Relaxed structures from a DFT study of S substituting for Ni at the Σ5 (210)[001] symmetric tilt grain boundary in fluorite NiSi2

They can include metastable forms and reference structures, such as a clean host or a free molecule. Learned potentials proposed many of the starting structures, and made any amorphous part.

A periodic cell (83 Ni, 1 S and 168 Si atoms), relaxed in r2SCAN with the first 42 atoms held:
252
Lattice="10.7722 0 0 5.3861 12.0437 0 0 0 25.7388" pbc="T T T"
Si 12.147 4.046 0.102
Si 4.014 4.057 0.12
Ni 2.696 5.966 0.09
Si 9.455 10.068 0.102
Si 12.093 10.079 0.12
Ni 10.775 11.988 0.09
Si 9.263 4.115 0.163
Si 6.57 10.136 0.163
Si 6.797 3.93 0.279
Si 14.876 9.952 0.279
Ni 10.621 0.058 0.409
Ni 7.928 6.08 0.409
Si 1.195 1.73 1.262
Si 4.316 1.717 1.298
Si 9.155 1.817 1.287
Si 12.395 7.739 1.298
Si 6.462 7.84 1.287
Si 9.274 7.751 1.262
Ni 6.696 1.787 1.36
Ni 4.003 7.809 1.36
Ni 10.716 3.628 1.915
Ni 8.023 9.65 1.915
Ni 5.268 3.761 1.99
Ni 13.347 9.783 1.99
Si 3.988 5.501 23.761
Si 6.817 5.533 23.784
Si 9.336 5.643 23.813
Si 12.13 5.596 23.805
Si 12.068 11.523 23.761
Si 9.437 11.618 23.805
Si 14.896 11.555 23.784
Si 6.643 11.665 23.813
Ni 5.478 3.757 24.126
Ni 10.667 3.772 24.136
Ni 7.974 9.794 24.136
Ni 13.557 9.779 24.126
Si 9.615 1.795 24.716
Si 6.922 7.817 24.716
Si 6.573 1.77 24.83
Si 3.88 7.792 24.83
Si 2.765 2.062 25.245
Si 10.844 8.084 25.245
Si 12.139 5.445 2.302
Si 3.984 5.641 2.288
Si 9.445 11.467 2.305
Si 12.064 11.664 2.29
Si 6.72 5.473 2.421
Si 9.371 5.473 2.356
Si 6.679 11.496 2.356
Si 14.797 11.496 2.421
Ni 2.701 1.212 3.011
Ni 10.778 7.231 3.011
Ni 8.151 1.219 3.219
Ni 5.459 7.239 3.219
Si 6.715 2.995 3.594
Si 12.113 3.01 3.645
Si 9.419 9.032 3.644
Si 14.796 9.017 3.592
Si 4.008 3.031 3.69
Si 9.452 3.017 3.735
Si 6.757 9.04 3.732
Si 12.084 9.053 3.686
Ni 2.655 4.871 4.14
Ni 10.735 10.891 4.142
Ni 8.101 4.841 4.195
Ni 5.407 10.865 4.194
Si 1.384 0.588 4.829
Si 4.025 0.612 4.826
Si 9.461 6.611 4.832
Si 12.102 6.634 4.827
Si 6.727 0.584 4.871
Si 9.462 0.581 4.9
Si 4.032 6.606 4.869
Si 6.77 6.601 4.898
Ni 5.379 2.387 5.482
Ni 10.836 2.379 5.501
Ni 8.14 8.405 5.497
Ni 13.454 8.413 5.475
Si 4.024 4.219 5.981
Si 6.747 4.188 5.995
Si 9.455 4.203 6.001
Si 12.146 4.228 5.993
Si 6.761 10.227 5.999
Si 9.455 10.247 5.995
Si 12.105 10.245 5.984
Si 14.818 10.214 5.988
Ni 10.791 5.997 6.636
Ni 8.102 12.017 6.632
Ni 5.386 5.966 6.666
Ni 13.464 11.996 6.669
Si 6.749 7.757 7.242
Si 9.45 1.734 7.251
Si 1.378 1.751 7.263
Si 4.06 1.773 7.281
Si 6.738 1.764 7.275
Si 4.044 7.782 7.258
Si 9.458 7.785 7.263
Si 12.135 7.8 7.275
Ni 5.413 9.595 7.745
Ni 2.704 3.601 7.766
Ni 8.121 3.576 7.756
Ni 10.786 9.628 7.771
Si 9.458 5.37 8.431
Si 12.128 5.384 8.43
Si 6.761 11.384 8.416
Si 9.438 11.412 8.432
Si 6.749 5.333 8.452
Si 4.072 5.35 8.484
Si 12.149 11.38 8.489
Si 14.814 11.35 8.461
Ni 10.791 1.089 9.044
Ni 8.093 7.137 9.033
Ni 5.402 1.132 9.081
Ni 13.481 7.151 9.055
Si 9.469 2.925 9.54
Si 1.33 2.956 9.534
Si 6.776 8.973 9.521
Si 6.796 2.934 9.632
Si 4.046 2.983 9.626
Si 4.076 8.971 9.623
Si 9.422 9.008 9.559
Si 12.117 8.998 9.632
Ni 5.44 4.712 10.232
Ni 13.497 10.744 10.248
Ni 8.091 10.812 10.241
Ni 10.792 4.765 10.254
Si 6.737 0.439 10.928
Si 1.264 0.5 10.949
Si 4.102 0.539 10.898
Si 4.078 6.487 10.872
Si 9.353 6.527 10.898
Si 12.188 6.578 10.876
Si 9.527 0.365 10.971
Si 6.826 6.397 10.956
Ni 5.504 8.288 11.233
Ni 8.214 2.242 11.275
Ni 2.618 2.292 11.275
Ni 10.682 8.294 11.268
Si 9.173 4.243 11.819
Si 12.405 4.262 11.84
Si 6.557 10.232 11.825
Si 9.57 10.286 11.959
Si 5.358 3.911 12.306
Si 13.37 10.019 12.357
Ni 5.372 0.065 12.937
Ni 2.837 6.105 12.858
Si 4.033 8.062 12.943
Si 4.083 1.977 13.008
Si 6.71 1.969 12.959
Si 6.841 7.98 13.035
Si 12.182 8.03 12.986
Si 1.265 1.969 13.108
Si 9.63 1.992 13.057
Si 9.328 8.141 13.145
Ni 8.082 6.029 13.233
Ni 5.535 11.917 13.172
S 11.551 5.012 13.819
Si 3.857 4.301 14.12
Si 6.773 4.304 14.14
Si 14.933 10.334 14.127
Si 9.331 4.308 14.194
Si 6.995 10.233 14.15
Ni 9.434 10.297 14.222
Si 11.829 10.373 14.156
Ni 2.752 2.333 14.828
Ni 8.085 2.399 14.787
Ni 5.4 8.443 14.796
Ni 10.851 8.357 14.855
Si 3.993 6.583 15.138
Si 4.065 0.42 15.154
Si 6.681 0.592 15.177
Si 9.476 0.571 15.208
Si 6.729 6.606 15.245
Si 1.331 0.571 15.253
Si 9.392 6.618 15.284
Si 12.103 6.62 15.318
Ni 5.38 4.815 15.908
Ni 13.447 10.866 15.881
Ni 10.705 4.778 16.03
Ni 7.977 10.862 16.083
Si 1.359 2.988 16.543
Si 6.72 3.015 16.541
Si 9.414 9.101 16.479
Si 14.8 9.061 16.525
Si 4.034 3.007 16.553
Si 9.401 2.987 16.588
Si 6.695 9.041 16.603
Si 12.141 9.057 16.574
Ni 5.39 1.168 17.013
Ni 13.508 7.19 17.027
Ni 10.734 1.159 17.075
Ni 8.055 7.215 17.061
Si 4.049 5.414 17.709
Si 6.703 5.435 17.712
Si 12.134 5.413 17.717
Si 14.764 11.45 17.714
Si 9.412 11.475 17.747
Si 12.121 11.459 17.705
Si 9.386 5.444 17.754
Si 6.683 11.462 17.787
Ni 2.706 3.634 18.388
Ni 8.037 3.641 18.366
Ni 5.322 9.655 18.381
Ni 10.773 9.673 18.357
Si 1.329 1.828 18.874
Si 4.05 1.806 18.87
Si 6.701 1.804 18.866
Si 9.4 1.814 18.886
Si 4.016 7.819 18.882
Si 6.705 7.84 18.878
Si 12.125 7.836 18.859
Si 9.415 7.86 18.863
Ni 8.05 0.031 19.513
Ni 2.687 0.06 19.549
Ni 5.367 6.045 19.51
Ni 10.78 6.066 19.504
Si 6.709 4.264 20.138
Si 9.415 4.286 20.119
Si 6.716 10.308 20.123
Si 14.776 10.287 20.142
Si 4.022 4.25 20.174
Si 12.117 4.263 20.163
Si 9.42 10.294 20.151
Si 12.092 10.276 20.166
Ni 5.381 2.419 20.647
Ni 10.745 2.446 20.632
Ni 13.445 8.441 20.644
Ni 8.054 8.47 20.625
Si 6.725 0.641 21.316
Si 1.345 0.696 21.346
Si 9.397 0.658 21.3
Si 4.031 6.664 21.311
Si 6.708 6.682 21.301
Si 9.431 6.717 21.321
Si 4.006 0.678 21.37
Si 12.081 6.69 21.357
Ni 8.075 4.927 21.899
Ni 5.375 10.943 21.903
Ni 2.675 4.904 21.957
Ni 10.751 10.924 21.953
Si 6.748 3.057 22.43
Si 9.395 3.098 22.412
Si 6.703 9.116 22.411
Si 14.82 9.075 22.428
Si 4.041 3.05 22.513
Si 12.079 3.084 22.512
Si 9.384 9.106 22.509
Si 12.116 9.073 22.512
Ni 2.655 1.309 23.138
Ni 8.071 1.267 23.114
Ni 5.376 7.289 23.111
Ni 10.733 7.328 23.128

A periodic cell (83 Ni, 1 S and 168 Si atoms), relaxed in r2SCAN with the first 42 atoms held:
252
Lattice="10.7722 0 0 5.3861 12.0437 0 0 0 25.7388" pbc="T T T"
Si 12.147 4.046 0.102
Si 4.014 4.057 0.12
Ni 2.696 5.966 0.09
Si 9.455 10.068 0.102
Si 12.093 10.079 0.12
Ni 10.775 11.988 0.09
Si 9.263 4.115 0.163
Si 6.57 10.136 0.163
Si 6.797 3.93 0.279
Si 14.876 9.952 0.279
Ni 10.621 0.058 0.409
Ni 7.928 6.08 0.409
Si 1.195 1.73 1.262
Si 4.316 1.717 1.298
Si 9.155 1.817 1.287
Si 12.395 7.739 1.298
Si 6.462 7.84 1.287
Si 9.274 7.751 1.262
Ni 6.696 1.787 1.36
Ni 4.003 7.809 1.36
Ni 10.716 3.628 1.915
Ni 8.023 9.65 1.915
Ni 5.268 3.761 1.99
Ni 13.347 9.783 1.99
Si 3.988 5.501 23.761
Si 6.817 5.533 23.784
Si 9.336 5.643 23.813
Si 12.13 5.596 23.805
Si 12.068 11.523 23.761
Si 9.437 11.618 23.805
Si 14.896 11.555 23.784
Si 6.643 11.665 23.813
Ni 5.478 3.757 24.126
Ni 10.667 3.772 24.136
Ni 7.974 9.794 24.136
Ni 13.557 9.779 24.126
Si 9.615 1.795 24.716
Si 6.922 7.817 24.716
Si 6.573 1.77 24.83
Si 3.88 7.792 24.83
Si 2.765 2.062 25.245
Si 10.844 8.084 25.245
Si 12.14 5.441 2.298
Si 3.983 5.638 2.281
Si 9.447 11.462 2.303
Si 12.06 11.66 2.286
Si 6.72 5.469 2.419
Si 9.37 5.468 2.355
Si 6.678 11.49 2.354
Si 14.797 11.493 2.417
Ni 2.701 1.202 3.009
Ni 10.78 7.225 3.006
Ni 8.149 1.21 3.216
Ni 5.456 7.233 3.215
Si 6.713 2.984 3.59
Si 12.111 3 3.64
Si 9.42 9.024 3.636
Si 14.792 9.006 3.59
Si 4.01 3.019 3.686
Si 9.449 3.007 3.729
Si 6.756 9.032 3.724
Si 12.086 9.043 3.686
Ni 2.657 4.859 4.132
Ni 10.733 10.88 4.142
Ni 8.1 4.829 4.194
Ni 5.404 10.851 4.186
Si 1.381 0.571 4.824
Si 4.018 0.594 4.826
Si 9.46 6.599 4.82
Si 12.102 6.618 4.817
Si 6.729 0.566 4.867
Si 9.458 0.563 4.893
Si 4.034 6.59 4.863
Si 6.768 6.587 4.89
Ni 5.378 2.367 5.476
Ni 10.83 2.36 5.487
Ni 8.14 8.393 5.479
Ni 13.454 8.388 5.478
Si 4.024 4.201 5.97
Si 6.746 4.166 5.99
Si 9.451 4.181 5.999
Si 12.141 4.206 5.978
Si 6.75 10.202 5.992
Si 9.453 10.226 5.994
Si 12.105 10.223 5.979
Si 14.818 10.191 5.977
Ni 10.79 5.973 6.614
Ni 8.087 11.989 6.633
Ni 5.388 5.945 6.658
Ni 13.467 11.967 6.661
Si 9.448 1.714 7.243
Si 6.749 7.74 7.218
Si 9.458 7.76 7.237
Si 1.367 1.732 7.255
Si 4.05 1.741 7.264
Si 6.736 1.73 7.262
Si 4.037 7.747 7.262
Si 12.132 7.763 7.273
Ni 2.695 3.574 7.738
Ni 5.405 9.562 7.738
Ni 8.12 3.545 7.761
Ni 10.79 9.595 7.764
Si 6.744 5.299 8.443
Si 9.46 5.338 8.409
Si 12.12 5.35 8.415
Si 6.752 11.348 8.418
Si 14.808 11.321 8.449
Si 9.426 11.362 8.424
Si 4.051 5.324 8.46
Si 12.149 11.348 8.482
Ni 5.387 1.08 9.05
Ni 10.78 1.071 9.033
Ni 8.098 7.1 8.989
Ni 13.468 7.11 9.065
Si 1.345 2.936 9.536
Si 6.761 8.913 9.523
Si 4.043 2.938 9.579
Si 6.754 2.897 9.599
Si 9.455 2.9 9.569
Si 9.43 8.947 9.553
Si 4.038 8.955 9.593
Si 12.125 8.975 9.624
Ni 5.403 4.683 10.198
Ni 10.799 4.719 10.212
Ni 8.09 10.723 10.229
Ni 13.494 10.732 10.259
Si 6.744 6.454 10.83
Si 9.364 6.511 10.848
Si 6.692 0.388 10.92
Si 9.515 0.375 10.914
Si 1.295 0.464 10.873
Si 4.095 0.456 10.874
Si 4.048 6.429 10.908
Si 12.171 6.503 10.888
Ni 2.651 2.24 11.227
Ni 8.134 2.194 11.243
Ni 5.425 8.302 11.218
Ni 10.717 8.255 11.254
Si 9.007 4.275 11.763
Si 6.519 10.231 11.82
Si 12.456 4.239 11.917
Si 9.563 10.187 11.96
Si 5.312 3.88 12.286
Si 13.384 9.952 12.365
Ni 7.99 6.148 12.788
Ni 10.72 11.999 12.926
Si 9.494 1.746 13.05
Si 4.089 1.902 12.977
Si 6.648 1.917 12.953
Ni 2.813 6.055 12.954
Si 12.182 7.926 12.992
Si 4.037 7.997 12.973
Si 6.757 8.007 13.019
Si 1.401 1.963 13.119
Si 9.391 8.02 13.152
Ni 5.586 11.961 13.238
Si 10.469 3.859 13.455
Si 6.872 4.347 14.067
Si 14.948 10.315 14.132
Si 3.917 4.261 14.17
Si 7.005 10.203 14.153
Ni 9.429 10.153 14.233
Si 11.833 10.271 14.162
Ni 12.386 4.25 14.301
Ni 2.866 2.214 14.849
Ni 7.964 2.171 14.781
Ni 5.41 8.449 14.826
Ni 10.94 8.224 14.88
S 9.058 4.535 15.049
Si 4.097 0.32 15.151
Si 6.608 0.462 15.181
Si 9.477 0.513 15.231
Si 12.205 6.327 15.189
Si 4.037 6.597 15.188
Si 6.773 6.617 15.229
Si 1.366 0.543 15.297
Si 9.472 6.675 15.459
Ni 5.416 4.818 15.883
Ni 13.447 10.811 15.897
Ni 8.003 10.825 16.091
Si 12.119 3.118 16.385
Si 6.709 2.977 16.527
Si 14.793 9.026 16.55
Si 9.456 9.082 16.495
Si 4.079 2.994 16.567
Si 9.338 2.96 16.602
Si 6.7 9.038 16.629
Si 12.163 9.002 16.595
Ni 5.391 1.133 17.049
Ni 10.756 1.234 17.036
Ni 13.485 7.14 17.029
Ni 8.058 7.223 17.116
Si 12.015 5.399 17.643
Si 4.072 5.409 17.703
Si 6.698 5.446 17.715
Si 12.133 11.436 17.719
Si 14.773 11.477 17.705
Si 9.499 5.463 17.768
Si 6.691 11.485 17.77
Si 9.416 11.454 17.772
Ni 2.682 3.649 18.329
Ni 8.065 3.667 18.354
Ni 5.317 9.682 18.382
Ni 10.785 9.663 18.371
Si 1.339 1.843 18.862
Si 4.027 1.806 18.86
Si 6.717 1.811 18.863
Si 9.408 1.814 18.903
Si 4.002 7.817 18.875
Si 12.144 7.823 18.879
Si 6.703 7.852 18.9
Si 9.425 7.862 18.914
Ni 8.061 0.032 19.521
Ni 5.365 6.06 19.52
Ni 2.676 0.05 19.552
Ni 10.795 6.093 19.575
Si 4.005 4.266 20.146
Si 6.72 4.28 20.122
Si 9.426 4.302 20.132
Si 12.126 4.278 20.147
Si 6.708 10.309 20.134
Si 9.417 10.292 20.155
Si 12.108 10.275 20.168
Si 14.784 10.294 20.156
Ni 5.371 2.439 20.621
Ni 10.755 2.452 20.638
Ni 8.047 8.477 20.649
Ni 13.463 8.447 20.66
Si 1.345 0.702 21.344
Si 6.721 0.652 21.307
Si 9.404 0.664 21.308
Si 4.035 6.663 21.317
Si 6.706 6.682 21.307
Si 9.425 6.727 21.349
Si 4.007 0.682 21.362
Si 12.1 6.701 21.381
Ni 8.07 4.924 21.905
Ni 10.755 10.929 21.947
Ni 5.379 10.953 21.917
Ni 2.681 4.899 21.957
Si 6.737 3.06 22.42
Si 9.397 3.099 22.412
Si 6.698 9.121 22.42
Si 14.827 9.081 22.433
Si 4.048 3.054 22.506
Si 12.081 3.088 22.509
Si 9.387 9.113 22.517
Si 12.12 9.076 22.514
Ni 2.661 1.312 23.134
Ni 8.066 1.273 23.11
Ni 5.376 7.289 23.117
Ni 10.734 7.334 23.139

A periodic cell (84 Ni and 168 Si atoms), relaxed in r2SCAN with the first 42 atoms held:
252
Lattice="10.7722 0 0 5.3861 12.0437 0 0 0 25.7388" pbc="T T T"
Si 12.147 4.046 0.102
Si 4.014 4.057 0.12
Ni 2.696 5.966 0.09
Si 9.455 10.068 0.102
Si 12.093 10.079 0.12
Ni 10.775 11.988 0.09
Si 9.263 4.115 0.163
Si 6.57 10.136 0.163
Si 6.797 3.93 0.279
Si 14.876 9.952 0.279
Ni 10.621 0.058 0.409
Ni 7.928 6.08 0.409
Si 1.195 1.73 1.262
Si 4.316 1.717 1.298
Si 9.155 1.817 1.287
Si 12.395 7.739 1.298
Si 6.462 7.84 1.287
Si 9.274 7.751 1.262
Ni 6.696 1.787 1.36
Ni 4.003 7.809 1.36
Ni 10.716 3.628 1.915
Ni 8.023 9.65 1.915
Ni 5.268 3.761 1.99
Ni 13.347 9.783 1.99
Si 3.988 5.501 23.761
Si 6.817 5.533 23.784
Si 9.336 5.643 23.813
Si 12.13 5.596 23.805
Si 12.068 11.523 23.761
Si 9.437 11.618 23.805
Si 14.896 11.555 23.784
Si 6.643 11.665 23.813
Ni 5.478 3.757 24.126
Ni 10.667 3.772 24.136
Ni 7.974 9.794 24.136
Ni 13.557 9.779 24.126
Si 9.615 1.795 24.716
Si 6.922 7.817 24.716
Si 6.573 1.77 24.83
Si 3.88 7.792 24.83
Si 2.765 2.062 25.245
Si 10.844 8.084 25.245
Si 12.138 5.444 2.308
Si 3.98 5.639 2.292
Si 9.443 11.466 2.308
Si 12.061 11.662 2.291
Si 6.72 5.472 2.425
Si 9.368 5.471 2.36
Si 6.678 11.493 2.357
Si 14.796 11.495 2.42
Ni 2.697 1.21 3.016
Ni 10.775 7.224 3.028
Ni 8.15 1.217 3.221
Ni 5.455 7.236 3.22
Si 6.711 2.99 3.598
Si 14.787 9.008 3.598
Si 4.008 3.029 3.693
Si 9.451 3.015 3.74
Si 12.107 3.007 3.654
Si 6.759 9.031 3.735
Si 9.415 9.026 3.65
Si 12.085 9.047 3.693
Ni 2.652 4.864 4.149
Ni 10.732 10.887 4.146
Ni 8.097 4.836 4.199
Ni 5.404 10.855 4.187
Si 1.373 0.58 4.831
Si 4.016 0.604 4.833
Si 6.728 0.575 4.874
Si 9.463 0.572 4.9
Si 4.033 6.596 4.877
Si 6.76 6.592 4.905
Si 9.46 6.594 4.858
Si 12.091 6.614 4.855
Ni 5.375 2.38 5.49
Ni 10.828 2.372 5.51
Ni 8.136 8.393 5.504
Ni 13.446 8.394 5.489
Si 4.014 4.21 5.995
Si 6.746 4.181 6.005
Si 9.441 4.191 6.016
Si 12.143 4.215 6.008
Si 6.745 10.209 6.001
Si 9.447 10.237 5.998
Si 12.102 10.234 5.985
Si 14.82 10.195 5.984
Ni 8.079 12.001 6.636
Ni 5.381 5.953 6.679
Ni 10.782 5.964 6.683
Ni 13.476 11.976 6.666
Si 1.365 1.745 7.281
Si 6.743 1.742 7.266
Si 9.443 1.73 7.268
Si 4.044 1.754 7.275
Si 6.756 7.735 7.256
Si 4.022 7.753 7.284
Si 9.451 7.763 7.274
Si 12.126 7.774 7.294
Ni 5.402 9.565 7.748
Ni 2.693 3.591 7.786
Ni 8.111 3.566 7.778
Ni 10.782 9.615 7.765
Si 6.745 11.36 8.422
Si 9.419 11.383 8.428
Si 4.063 5.342 8.505
Si 6.731 5.32 8.478
Si 9.473 5.32 8.512
Si 12.095 5.338 8.505
Si 14.807 11.328 8.463
Si 12.153 11.358 8.483
Ni 5.397 1.086 9.043
Ni 10.776 1.072 9.058
Ni 8.106 7.105 9.052
Ni 13.45 7.122 9.094
Si 6.761 8.938 9.534
Si 1.346 2.926 9.586
Si 6.73 2.923 9.599
Si 9.441 2.902 9.594
Si 4.08 2.956 9.597
Si 4.04 8.965 9.614
Si 9.424 8.982 9.558
Si 12.107 8.995 9.632
Ni 8.082 10.765 10.244
Ni 5.415 4.717 10.272
Ni 13.484 10.746 10.271
Ni 10.788 4.67 10.422
Si 6.687 0.407 10.935
Si 9.49 0.401 10.944
Si 1.292 0.498 10.909
Si 4.124 0.476 10.887
Si 6.785 6.449 10.934
Si 4.032 6.463 10.943
Si 9.348 6.506 10.932
Si 12.163 6.54 10.924
Ni 2.719 2.244 11.245
Ni 5.442 8.303 11.231
Ni 8.08 2.241 11.253
Ni 10.689 8.285 11.261
Si 6.524 10.237 11.829
Si 2.014 4.33 11.912
Si 8.705 4.366 11.952
Si 9.546 10.235 11.977
Si 5.41 3.953 12.406
Si 13.354 9.981 12.381
Si 10.746 3.824 12.851
Si 9.5 1.807 13.027
Si 6.661 1.919 12.993
Si 4.124 1.956 13.015
Si 12.137 7.975 13.02
Si 4.038 8.057 12.989
Ni 10.74 12.03 12.965
Si 1.393 1.902 13.087
Ni 2.8 6.157 13.105
Si 6.723 8.038 13.056
Ni 8.045 6.263 13.171
Si 9.432 8.112 13.187
Ni 5.56 11.948 13.231
Si 3.839 4.292 14.2
Si 6.974 4.326 14.179
Si 7.001 10.228 14.17
Ni 9.435 10.22 14.246
Si 11.832 10.303 14.21
Si 14.916 10.346 14.155
Ni 12.283 4.306 14.355
Ni 9.268 4.383 14.384
Ni 2.808 2.247 14.843
Ni 8.051 2.252 14.782
Ni 5.386 8.496 14.85
Ni 10.896 8.256 14.915
Si 4.088 0.367 15.171
Si 6.667 0.539 15.223
Si 12.152 6.385 15.241
Si 4.035 6.625 15.212
Si 6.75 6.632 15.245
Si 9.473 0.54 15.257
Si 1.349 0.553 15.306
Si 9.476 6.446 15.271
Ni 5.4 4.822 15.894
Ni 13.434 10.835 15.922
Ni 8 10.838 16.105
Si 12.092 3.135 16.407
Si 9.475 3.183 16.395
Si 6.732 2.989 16.518
Si 9.432 9.055 16.486
Si 4.07 3.001 16.56
Si 6.719 9.033 16.628
Si 12.154 9.013 16.602
Si 14.782 9.052 16.567
Ni 5.382 1.152 17.046
Ni 10.745 1.258 17.038
Ni 8.092 7.195 17.056
Ni 13.491 7.165 17.053
Si 9.526 5.417 17.608
Si 12.031 5.407 17.618
Si 4.067 5.417 17.704
Si 6.718 5.445 17.698
Si 12.117 11.451 17.729
Si 14.779 11.501 17.71
Si 6.686 11.505 17.774
Si 9.421 11.458 17.77
Ni 2.677 3.658 18.327
Ni 8.08 3.665 18.298
Ni 5.33 9.691 18.382
Ni 10.781 9.669 18.377
Si 6.731 1.825 18.847
Si 9.407 1.847 18.844
Si 1.336 1.849 18.857
Si 4.027 1.817 18.86
Si 4.013 7.83 18.883
Si 6.729 7.843 18.869
Si 12.132 7.824 18.882
Si 9.418 7.851 18.872
Ni 8.062 0.043 19.517
Ni 5.378 6.065 19.508
Ni 10.774 6.076 19.523
Ni 2.681 0.061 19.555
Si 4.011 4.273 20.136
Si 6.74 4.282 20.094
Si 9.416 4.298 20.093
Si 12.116 4.281 20.137
Si 6.716 10.316 20.133
Si 14.781 10.299 20.15
Si 9.416 10.294 20.153
Si 12.108 10.281 20.167
Ni 5.386 2.452 20.611
Ni 10.748 2.454 20.626
Ni 8.05 8.476 20.634
Ni 13.458 8.448 20.658
Si 1.341 0.705 21.341
Si 6.724 0.658 21.305
Si 9.404 0.673 21.294
Si 4.039 6.666 21.309
Si 6.71 6.682 21.301
Si 9.428 6.719 21.321
Si 4.015 0.691 21.358
Si 12.086 6.695 21.355
Ni 2.68 4.904 21.946
Ni 8.074 4.923 21.894
Ni 10.755 10.934 21.948
Ni 5.375 10.953 21.914
Si 6.742 3.065 22.416
Si 9.399 3.102 22.402
Si 6.701 9.121 22.412
Si 14.825 9.08 22.431
Si 4.05 3.059 22.497
Si 12.079 3.091 22.501
Si 9.386 9.112 22.507
Si 12.12 9.077 22.511
Ni 2.662 1.315 23.13
Ni 8.068 1.273 23.109
Ni 5.378 7.288 23.114
Ni 10.734 7.332 23.128
